Relaxed structures from a DFT study of a Si vacancy near the interface of SiO2 on the polar faces of 4H-SiC

They can include metastable forms and reference structures, such as a clean host or a free molecule. Learned potentials proposed many of the starting structures, and made any amorphous part.

A periodic cell (C182H16O126Si239, charge -4), relaxed in HSE06:
563
Lattice="10.6704 11.089 0 -11.524 11.089 0 -0.8096 0.6209 25.9901" pbc="T T T"
C 4.057 4.632 0.51
C 3.631 15.722 0.513
C 3.165 7.623 0.635
C 2.738 18.713 0.639
C 0.968 5.299 0.734
C -4.944 6.861 0.714
C 6.153 6.861 0.708
C -2.828 9.031 0.711
C 8.271 9.031 0.708
C -3.561 12.135 0.743
C 7.536 12.135 0.742
C -6.59 12.721 0.657
C 4.509 12.721 0.655
C 0.542 16.388 0.734
C 1.884 2.38 0.771
C -1.084 3.053 0.801
C -1.915 6.066 0.816
C 0.18 8.288 0.812
C -5.793 9.816 0.791
C 5.304 9.816 0.785
C -8.781 10.56 0.773
C 2.316 10.56 0.769
C -0.675 11.202 0.778
C 10.423 11.202 0.779
C 1.46 13.469 0.771
C -1.509 14.14 0.801
C -4.492 14.978 0.785
C 6.604 14.979 0.79
C -2.341 17.156 0.812
C -0.246 19.377 0.813
Si 2.749 5.851 1.188
Si -7.899 13.985 1.249
Si 2.323 16.939 1.19
Si -6.223 8.086 1.349
Si 4.874 8.086 1.345
Si -4.065 10.326 1.29
Si 7.031 10.326 1.288
Si 3.2 13.984 1.25
Si -5.789 16.217 1.307
Si 5.308 16.216 1.311
Si 0.606 3.579 1.404
Si -2.362 4.319 1.409
Si -3.245 7.32 1.365
Si 1.892 8.817 1.359
Si -1.117 9.498 1.393
Si -7.064 11.042 1.378
Si 4.035 11.041 1.376
Si -10.067 11.751 1.399
Si 1.032 11.75 1.397
Si -4.927 13.265 1.366
Si 6.17 13.264 1.369
Si 0.181 14.667 1.404
Si -2.789 15.409 1.405
Si -0.655 17.672 1.45
Si -3.673 18.41 1.361
Si 1.464 19.907 1.361
Si -1.545 20.588 1.392
Si -0.228 6.583 1.451
Si -1.893 12.454 1.515
Si 9.203 12.454 1.515
C 2.749 5.841 3.125
C 2.324 16.93 3.131
C -3.223 7.318 3.239
C -6.221 8.071 3.224
C 4.876 8.071 3.214
C 1.903 8.804 3.234
C -4.064 10.312 3.199
C 7.033 10.313 3.193
C -7.063 11.035 3.247
C 4.034 11.036 3.243
C -4.93 13.238 3.241
C 6.166 13.239 3.244
C -7.904 13.985 3.163
C 3.194 13.986 3.167
C -5.798 16.198 3.195
C 5.299 16.199 3.203
C -3.649 18.407 3.232
C 1.477 19.893 3.239
C 0.617 3.607 3.269
C -2.362 4.355 3.272
C -0.223 6.57 3.295
C -1.101 9.52 3.264
C -10.057 11.756 3.268
C 1.04 11.757 3.265
C -1.923 12.476 3.341
C 9.174 12.477 3.339
C 0.192 14.697 3.272
C -2.789 15.445 3.267
C -0.649 17.659 3.293
C -1.525 20.609 3.261
Si 2.341 4.124 3.833
Si 4.447 6.342 3.836
Si -4.506 8.57 3.848
Si 6.588 8.57 3.848
Si 1.914 15.212 3.836
Si 4.02 17.428 3.836
Si 0.208 1.895 3.937
Si -0.652 4.844 3.908
Si -3.66 5.593 3.868
Si 1.498 7.071 3.865
Si -1.515 7.803 3.903
Si -7.492 9.306 3.878
Si 3.607 9.304 3.879
Si 0.618 10.025 3.892
Si -2.371 10.75 3.913
Si 8.724 10.749 3.911
Si -5.354 11.518 3.875
Si 5.743 11.515 3.878
Si -8.34 12.268 3.869
Si 2.757 12.265 3.869
Si -0.217 12.983 3.936
Si -3.227 13.723 3.905
Si 7.869 13.719 3.907
Si -6.216 14.475 3.853
Si 4.882 14.472 3.859
Si -1.082 15.932 3.907
Si -4.089 16.684 3.867
Si 1.068 18.159 3.864
Si -1.945 18.893 3.899
Si 0.188 21.114 3.894
C 2.343 4.12 5.725
C -3.655 5.594 5.749
C 4.453 6.343 5.717
C 1.495 7.072 5.744
C -4.507 8.564 5.737
C 6.589 8.565 5.725
C -6.213 14.465 5.736
C 4.886 14.466 5.748
C 1.917 15.213 5.736
C -4.084 16.685 5.742
C 4.027 17.43 5.73
C 1.067 18.161 5.748
C 0.199 1.896 5.798
C -0.654 4.849 5.775
C -1.511 7.806 5.774
C -7.489 9.302 5.761
C 3.607 9.302 5.751
C 0.617 10.032 5.769
C -2.375 10.754 5.783
C 8.726 10.753 5.775
C -5.355 11.504 5.755
C 5.742 11.503 5.753
C -8.34 12.26 5.76
C 2.754 12.263 5.755
C -0.228 12.987 5.798
C -3.229 13.722 5.774
C 7.868 13.718 5.776
C -1.084 15.938 5.774
C -1.936 18.896 5.764
C 0.195 21.117 5.776
Si 0.645 3.629 6.394
Si -2.367 4.357 6.386
Si 2.77 5.841 6.395
Si -0.206 6.579 6.389
Si -3.229 7.326 6.372
Si -6.212 8.065 6.379
Si 4.885 8.065 6.406
Si 1.912 8.801 6.402
Si -1.082 9.532 6.414
Si -4.082 10.278 6.405
Si 7.015 10.269 6.412
Si -7.061 11.027 6.399
Si 4.032 11.018 6.406
Si -10.043 11.757 6.414
Si 1.056 11.755 6.417
Si -1.947 12.486 6.398
Si 9.15 12.478 6.402
Si -4.942 13.23 6.39
Si 6.157 13.214 6.398
Si -7.911 13.984 6.398
Si 3.185 13.975 6.402
Si 0.211 14.718 6.393
Si -2.804 15.456 6.39
Si -5.801 16.201 6.372
Si 5.303 16.195 6.371
Si 2.335 16.931 6.392
Si -0.647 17.669 6.383
Si -3.663 18.422 6.375
Si 1.479 19.886 6.398
Si -1.517 20.618 6.412
C -3.233 7.332 8.237
C -5.805 16.193 8.221
C 5.302 16.198 8.243
C -0.637 17.672 8.246
C -3.655 18.43 8.218
C 0.648 3.63 8.258
C -2.364 4.356 8.251
C 2.766 5.831 8.255
C -0.204 6.584 8.251
C -6.208 8.062 8.265
C 4.889 8.061 8.258
C -9.187 8.797 8.278
C 1.906 8.808 8.256
C -1.085 9.536 8.284
C -4.083 10.279 8.285
C 7.022 10.273 8.269
C -7.061 11.019 8.285
C 4.024 11.019 8.267
C -10.043 11.759 8.291
C 1.049 11.763 8.292
C -1.949 12.483 8.259
C 9.148 12.477 8.26
C -4.943 13.215 8.259
C 6.153 13.206 8.268
C -7.91 13.971 8.283
C 3.188 13.972 8.287
C 0.216 14.72 8.26
C -2.798 15.453 8.254
C 2.335 16.931 8.278
C -1.509 20.624 8.283
Si -1.922 6.115 8.831
Si 6.567 14.935 8.842
Si -2.377 17.22 8.847
Si -1.05 3.1 8.855
Si 1.077 5.355 8.933
Si -4.928 6.827 8.892
Si -7.908 7.565 8.918
Si 0.223 8.305 8.925
Si -2.795 9.047 8.908
Si -5.788 9.785 8.924
Si -8.766 10.525 8.918
Si 2.342 10.512 8.923
Si -11.764 11.264 8.914
Si -0.661 11.268 8.915
Si -3.652 12.01 8.921
Si 7.439 11.98 8.944
Si -6.641 12.746 8.944
Si -9.611 13.494 8.929
Si 1.483 13.488 8.932
Si -1.491 14.203 8.858
Si -4.547 14.962 8.857
Si -7.484 15.711 8.923
Si 3.608 15.691 8.922
Si 0.624 16.438 8.916
Si -5.358 17.918 8.942
Si -0.232 19.39 8.906
Si -3.242 20.129 8.914
Si 3.19 7.566 8.965
Si 5.308 9.779 8.981
Si 4.454 12.713 8.967
C -1.039 3.091 10.707
C -1.933 6.119 10.671
C 2.999 7.513 10.725
C 5.356 9.983 10.742
C -1.475 14.188 10.71
C -4.543 14.895 10.696
C 6.561 14.937 10.684
C -2.32 17.217 10.683
C -5.214 17.778 10.701
C 1.041 5.311 10.827
C -4.929 6.829 10.783
C -7.902 7.573 10.817
C 0.161 8.317 10.801
C -2.817 9.044 10.795
C -5.792 9.783 10.823
C -8.768 10.525 10.801
C 2.323 10.527 10.799
C -11.757 11.275 10.797
C -0.672 11.279 10.798
C -3.643 11.995 10.822
C 7.484 12.022 10.841
C -9.613 13.493 10.827
C 1.477 13.503 10.829
C -7.482 15.694 10.815
C 3.614 15.713 10.82
C 0.643 16.431 10.817
C -0.223 19.387 10.788
C -3.224 20.135 10.795
C -6.645 12.732 10.864
C 4.43 12.771 10.88
Si -2.358 4.35 11.085
Si -2.808 15.462 11.088
Si -1.507 1.43 11.449
Si -5.321 5.087 11.383
Si 2.787 5.899 11.427
Si -0.236 6.566 11.387
Si -3.208 7.296 11.382
Si -9.203 8.803 11.413
Si 1.941 8.765 11.402
Si -1.092 9.544 11.391
Si -4.079 10.276 11.435
Si 6.968 10.254 11.433
Si -10.053 11.768 11.404
Si 1.059 11.752 11.402
Si -1.936 12.517 11.448
Si -4.913 13.244 11.444
Si 6.175 13.233 11.439
Si -5.741 16.231 11.376
Si 2.343 16.935 11.447
Si -0.675 17.647 11.392
Si -3.695 18.381 11.382
Si -1.527 20.628 11.386
Si 0.603 3.623 11.453
Si -6.194 8.059 11.457
Si -7.077 11.003 11.475
Si 4.056 10.953 11.463
Si -7.918 14.01 11.488
Si 3.174 13.998 11.495
Si 0.176 14.711 11.452
C -2.353 4.339 12.808
C -2.785 15.432 12.811
C -5.277 5.081 13.264
C 2.792 5.864 13.342
C -0.281 6.533 13.292
C -3.194 7.269 13.278
C -9.215 8.797 13.287
C 1.886 8.797 13.296
C -1.088 9.562 13.26
C -4.08 10.279 13.325
C 7.027 10.279 13.346
C -10.044 11.768 13.264
C 1.048 11.767 13.262
C -5.705 16.176 13.283
C -0.701 17.621 13.292
C -3.622 18.364 13.304
C -1.504 20.649 13.253
C -1.504 1.457 13.425
C 0.571 3.626 13.411
C -6.177 8.054 13.401
C -7.077 10.981 13.401
C 4.018 10.984 13.404
C -1.942 12.543 13.424
C -4.9 13.259 13.373
C 6.197 13.267 13.374
C -7.937 14.012 13.45
C 0.137 14.717 13.405
C 2.361 16.95 13.352
C 3.152 14.017 13.46
Si -0.893 4.797 13.829
Si -3.452 5.434 13.781
Si -1.49 7.814 13.83
C 4.928 8.076 13.755
Si -1.335 15.886 13.835
Si -3.897 16.543 13.777
Si -1.935 18.901 13.833
Si -2.74 2.875 13.854
Si -6.541 6.294 13.907
Si 4.566 6.357 13.937
Si 1.447 7.075 13.877
Si -4.43 8.525 13.948
Si -10.486 10.045 13.87
Si 0.631 10.032 13.866
Si -2.364 10.778 13.915
Si 8.722 10.776 13.916
Si 5.739 11.499 13.943
Si 2.746 12.223 13.944
Si -8.361 12.25 13.949
Si -3.17 13.978 13.862
Si -6.169 14.514 13.942
Si 4.924 14.493 13.941
Si 0.993 18.16 13.883
Si 0.225 1.88 13.984
Si 2.263 4.222 14.019
Si 6.62 8.52 14.011
Si -7.542 9.219 14.018
Si -5.353 11.525 13.957
Si -0.2 12.96 13.983
Si 1.822 15.281 14.024
Si 3.588 9.192 14.069
C -2.375 4.406 15.12
C -2.798 15.489 15.125
H 1.264 7.112 15.328
H 0.858 18.234 15.333
O -6.313 6.162 15.546
O -1.562 7.944 15.468
O -10.404 10.207 15.521
O 0.615 10.227 15.517
O -1.887 19.057 15.47
O 4.687 5.994 15.579
O -4.11 8.56 15.587
O 7.102 8.586 15.645
O -7.763 8.941 15.647
O -2.378 10.52 15.554
O 8.819 10.545 15.559
O -5.463 11.523 15.584
O 5.641 11.577 15.573
O -8.564 12.121 15.587
O 2.512 12.134 15.583
O -6.007 14.606 15.596
O 5.083 14.717 15.582
O 0.427 1.651 15.654
O 2.009 4.463 15.657
O 3.143 9.059 15.724
O -0.009 12.754 15.656
O 1.572 15.578 15.652
Si -2.61 9.006 16.101
Si -2.94 20.118 16.116
H -2.394 4.45 16.204
Si -9.989 11.632 16.197
Si 1.097 11.625 16.193
H -2.806 15.522 16.21
Si -6.367 15.883 16.515
Si 4.754 15.998 16.499
H -0.713 1.735 17.054
Si 2.426 5.113 17.081
O 2.468 6.724 17.127
Si -8.023 8.245 17.094
Si 3.027 8.258 17.111
Si -5.322 11.856 17.136
Si 5.785 11.873 17.122
H -1.131 12.832 17.052
Si 1.977 16.224 17.077
O 2.018 17.838 17.099
O -4.083 12.868 17.338
O 7.01 12.905 17.336
O 3.455 15.663 17.406
O -7.656 15.554 17.453
O -4.833 5.271 17.645
O -5.268 16.264 17.648
O -2.351 8.956 17.677
O 4.455 12.59 17.738
O -2.663 20.06 17.698
O -6.571 8.191 17.795
O 4.504 8.234 17.778
O -9.872 11.486 17.808
O 1.237 11.463 17.802
O -6.644 12.582 17.75
O -1.079 1.573 17.935
O -5.065 10.432 17.886
O 6.062 10.458 17.869
O -1.504 12.648 17.928
O -9.017 9.088 18.063
O 2.022 9.02 18.154
O 1.504 4.577 18.319
O 1.084 15.685 18.322
Si -2.912 13.247 18.375
Si 8.182 13.265 18.374
O -2.378 3.797 18.527
O -2.806 14.865 18.532
Si -5.534 9.078 18.636
Si 5.574 9.096 18.592
O -2.151 6.499 18.729
O -2.581 17.576 18.704
Si -2.712 8.01 18.923
Si -9.624 10.316 18.92
Si 1.473 10.311 18.937
Si -3.118 19.099 18.898
O -4.321 8.09 19.04
O -4.728 19.194 18.971
Si 4.117 13.319 19.138
Si -5.238 5.052 19.233
Si -6.992 13.31 19.156
Si -5.671 16.11 19.236
O -8.558 13.666 19.323
O 2.552 13.695 19.292
O 5.025 14.597 19.444
Si -2.417 5.091 19.493
O -6.078 14.571 19.503
Si -2.849 16.176 19.479
Si 1.873 3.713 19.64
Si 1.451 14.809 19.642
H -6.277 5.964 19.7
O 0.063 10.082 19.695
H -6.702 17.04 19.686
O -0.357 21.106 19.657
O -3.33 12.54 19.775
O 7.761 12.568 19.778
O -6.245 9.532 20.003
O 4.895 9.565 19.979
O -3.898 5.247 20.125
O -4.325 16.328 20.12
O 0.508 3.027 20.189
O -8.594 10.646 20.155
O 2.524 10.665 20.151
O 0.088 14.121 20.183
O -2.057 8.627 20.252
O -6.567 12.231 20.275
O 4.537 12.262 20.277
O -2.488 19.68 20.263
Si 4.073 10.766 20.646
O -1.342 4.865 20.674
Si -7.047 10.752 20.664
O -1.761 15.963 20.654
Si -1.014 9.709 20.827
Si -1.441 20.774 20.805
O 2.423 4.658 20.874
O 2.002 15.751 20.875
Si -0.527 3.61 21.295
O 9.248 10.978 21.305
Si -2.855 12.264 21.282
Si 8.251 12.258 21.273
Si -0.956 14.708 21.283
O -1.862 10.984 21.352
O -1.554 2.461 21.746
O -1.991 13.565 21.733
O 1.049 6.698 21.768
O 0.631 17.791 21.767
O -0.255 9.009 22.078
O -0.675 20.1 22.069
Si 1.652 5.245 22.174
O -6.584 10.68 22.219
O 4.525 10.686 22.206
O -4.187 12.045 22.201
O 6.926 12.032 22.2
Si 1.226 16.337 22.175
O 0.407 4.223 22.491
O -0.022 15.316 22.483
Si 0.19 7.634 22.769
Si -0.233 18.726 22.766
Si -5.479 11.533 23.06
Si 5.625 11.532 23.054
O -1.128 6.789 23.227
O -1.547 17.877 23.224
O 2.534 5.493 23.509
O 2.106 16.58 23.512
O -6.307 12.658 23.841
O 4.796 12.661 23.833
O 1.145 7.92 24.049
O 0.72 19.014 24.047
O -2.264 4.458 24.124
O -2.686 15.547 24.125
O -7.408 14.789 24.239
O 3.69 14.789 24.239
O -1.339 2.033 24.342
O -6.029 5.998 24.322
O -7.168 8.187 24.288
O 3.929 8.186 24.283
O -4.431 8.253 24.303
O 2.373 10.115 24.347
O -4.928 10.656 24.286
O 6.168 10.657 24.286
O -1.768 13.12 24.336
O -6.455 17.086 24.319
O -4.856 19.342 24.299
O -8.722 10.118 24.352
O -2.388 10.379 24.36
O -11.099 11.252 24.353
O -0.001 11.255 24.351
O -8.897 12.67 24.383
O 2.205 12.668 24.38
O -2.815 21.471 24.356
Si -1.508 5.874 24.496
Si -1.93 16.963 24.495
Si -7.848 16.263 24.62
Si 3.249 16.261 24.623
Si -5.786 7.517 24.844
Si 5.311 7.517 24.839
Si -8.662 8.565 24.786
Si 2.435 8.563 24.783
Si 7.31 9.68 24.85
Si -7.446 13.294 24.768
Si 3.657 13.292 24.765
Si -3.788 9.679 24.853
Si -9.601 11.325 24.927
Si 1.498 11.324 24.924
Si -1.466 11.63 24.912
Si 9.63 11.631 24.913
Si -2.3 3.122 25.075
Si -2.724 14.21 25.074
O -0.101 5.67 25.31
O -0.522 16.759 25.311
O -2.553 6.756 25.372
O -4.075 13.232 25.355
O 7.019 13.236 25.354
O -2.972 17.848 25.368
H 0.99 3.009 25.668
H -0.651 8.864 25.709
H -6.631 10.448 25.69
H 4.466 10.45 25.684
H 0.568 14.1 25.668
H -5.27 15.585 25.682
H 5.826 15.587 25.687
H -1.073 19.954 25.709
